Relaxed surfaces of InBi7Pd4 (P-43m)

Miller indices refer to the conventional cell with roughly a = 6.8 Å. A slab's termination, or an adsorbate's site, needn't be the most stable one. Unless it was free, the lattice is the bulk crystal's, which may come from another functional.

A (111) slab (14 Bi, 2 In and 8 Pd atoms), relaxed in RPBE with the first 12 atoms held:
24
Lattice="9.7418 0 0 4.8709 8.4366 0 0 0 20.4256" pbc="T T F"
Pd 2.462 1.421 8.235
Pd 7.28 1.421 8.235
Pd 4.871 5.594 8.235
In 4.871 2.812 9.219
Bi 9.742 2.812 9.219
Bi 7.306 7.031 9.219
Bi 12.177 7.031 9.219
Bi 2.435 1.406 11.207
Bi 7.306 1.406 11.207
Bi 4.871 5.624 11.207
Bi 9.742 5.624 11.207
Pd 4.871 2.812 12.169
Bi 0 0 7.394
Bi 4.871 0.057 7.379
Bi 2.485 4.19 7.379
Bi 7.257 4.19 7.379
Pd 9.742 5.624 8.273
Pd 9.742 2.826 12.153
Pd 7.318 7.024 12.153
Pd 12.166 7.024 12.153
In 0 0 12.862
Bi 7.316 4.224 13.094
Bi 12.167 4.224 13.094
Bi 9.742 8.425 13.094

A (111) slab (14 Bi, 2 In and 8 Pd atoms), relaxed in RPBE with the first 12 atoms held:
24
Lattice="9.7418 0 0 4.8709 8.4366 0 0 0 20.4256" pbc="T T F"
Bi 7.316 4.224 6.082
Bi 12.167 4.224 6.082
Bi 9.742 8.425 6.082
In 0 0 6.313
Pd 4.871 2.812 7.007
Pd 9.742 2.826 7.022
Pd 7.318 7.024 7.022
Pd 12.166 7.024 7.022
Bi 2.435 1.406 7.969
Bi 7.306 1.406 7.969
Bi 4.871 5.624 7.969
Bi 9.742 5.624 7.969
Bi 9.742 2.798 10.121
Bi 7.294 7.038 10.121
Bi 12.19 7.038 10.121
In 4.871 2.812 10.214
Pd 2.479 1.431 10.951
Pd 7.263 1.431 10.951
Pd 4.871 5.574 10.951
Pd 9.742 5.624 10.973
Bi 0 0 11.898
Bi 4.871 0.043 11.922
Bi 2.472 4.197 11.922
Bi 7.269 4.197 11.922

A (111) slab with CO2H added as an adsorbate (14 Bi, 1 C, 1 H, 2 In, 2 O and 8 Pd atoms), relaxed in RPBE with the first 12 atoms held:
28
Lattice="9.7418 0 0 4.8709 8.4366 0 0 0 20.4256" pbc="T T F"
Bi 0 0 6.144
Bi 4.871 0.057 6.129
Bi 2.485 4.19 6.129
Bi 7.257 4.19 6.129
Pd 2.462 1.421 6.985
Pd 7.28 1.421 6.985
Pd 4.871 5.594 6.985
Pd 9.742 5.624 7.023
In 4.871 2.812 7.969
Bi 9.742 2.812 7.969
Bi 7.306 7.031 7.969
Bi 12.177 7.031 7.969
Bi 4.871 5.48 9.976
Bi 2.424 1.412 10.112
Bi 7.318 1.412 10.112
Bi 9.742 5.543 10.167
Pd 4.871 2.738 10.832
Pd 7.319 7.007 10.941
Pd 12.164 7.007 10.941
Pd 9.742 2.788 11.348
In 4.871 8.235 11.707
Bi 9.742 8.413 11.944
Bi 2.528 4.256 11.968
Bi 7.214 4.256 11.968
C 9.742 2.19 13.363
O 9.742 1.008 13.784
O 9.742 3.172 14.315
H 9.742 2.721 15.191

A (111) slab with CO2H added as an adsorbate (14 Bi, 1 C, 1 H, 2 In, 2 O and 8 Pd atoms), relaxed in RPBE with the first 12 atoms held:
28
Lattice="9.7418 0 0 4.8709 8.4366 0 0 0 20.4256" pbc="T T F"
Bi 0 0 6.144
Bi 4.871 0.057 6.129
Bi 2.485 4.19 6.129
Bi 7.257 4.19 6.129
Pd 2.462 1.421 6.985
Pd 7.28 1.421 6.985
Pd 4.871 5.594 6.985
Pd 9.742 5.624 7.023
In 4.871 2.812 7.969
Bi 9.742 2.812 7.969
Bi 7.306 7.031 7.969
Bi 12.177 7.031 7.969
Bi 2.427 1.416 10.169
Bi 7.314 1.416 10.169
Bi 4.871 5.642 10.167
Bi 9.742 5.623 10.212
Pd 4.871 2.82 10.871
Pd 9.742 2.837 11.026
Pd 7.328 7.029 10.984
Pd 12.156 7.029 10.984
In 4.871 8.42 11.938
Bi 4.871 0.007 12.009
Bi 2.443 4.227 12.021
Bi 7.299 4.227 12.021
H 9.742 1.785 14.348
C 4.871 8.305 14.258
O 4.871 7.242 14.833
O 9.742 1.043 14.983

A (111) slab with CO2H added as an adsorbate (14 Bi, 1 C, 1 H, 2 In, 2 O and 8 Pd atoms), relaxed in RPBE with the first 12 atoms held:
28
Lattice="9.7418 0 0 4.8709 8.4366 0 0 0 20.4256" pbc="T T F"
Bi 0 0 6.144
Bi 4.871 0.057 6.129
Bi 2.485 4.19 6.129
Bi 7.257 4.19 6.129
Pd 2.462 1.421 6.985
Pd 7.28 1.421 6.985
Pd 4.871 5.594 6.985
Pd 9.742 5.624 7.023
In 4.871 2.812 7.969
Bi 9.742 2.812 7.969
Bi 7.306 7.031 7.969
Bi 12.177 7.031 7.969
Bi 2.493 1.439 10.105
Bi 7.327 1.395 10.17
Bi 4.871 5.648 10.17
Bi 9.722 5.613 10.209
Pd 4.907 2.833 10.841
Pd 9.759 2.817 10.982
Pd 7.319 7.043 10.982
Pd 12.118 6.996 10.953
Bi 4.873 0.023 11.998
In 0.106 0.061 12.008
Bi 2.457 4.208 11.998
Bi 7.3 4.214 12.011
O 1.189 0.687 14.126
O 13.859 8.002 14.139
C 0.227 0.131 14.732
H 0.226 0.13 15.843

A (111) slab (14 Bi, 2 In and 8 Pd atoms), relaxed in RPBE with the first 12 atoms held:
24
Lattice="9.7418 0 0 4.8709 8.4366 0 0 0 20.4256" pbc="T T F"
Bi 0 0 6.144
Bi 4.871 0.057 6.129
Bi 2.485 4.19 6.129
Bi 7.257 4.19 6.129
Pd 2.462 1.421 6.985
Pd 7.28 1.421 6.985
Pd 4.871 5.594 6.985
Pd 9.742 5.624 7.023
In 4.871 2.812 7.969
Bi 9.742 2.812 7.969
Bi 7.306 7.031 7.969
Bi 12.177 7.031 7.969
Bi 2.484 1.434 10.097
Bi 7.269 1.433 10.097
Bi 4.875 5.578 10.097
Bi 9.745 5.626 10.187
Pd 4.877 2.816 10.864
Pd 9.748 2.816 10.965
Pd 7.313 7.033 10.965
Pd 12.179 7.032 10.964
In 0.005 0.003 11.647
Bi 7.321 4.227 11.961
Bi 12.172 4.226 11.962
Bi 9.746 8.428 11.962
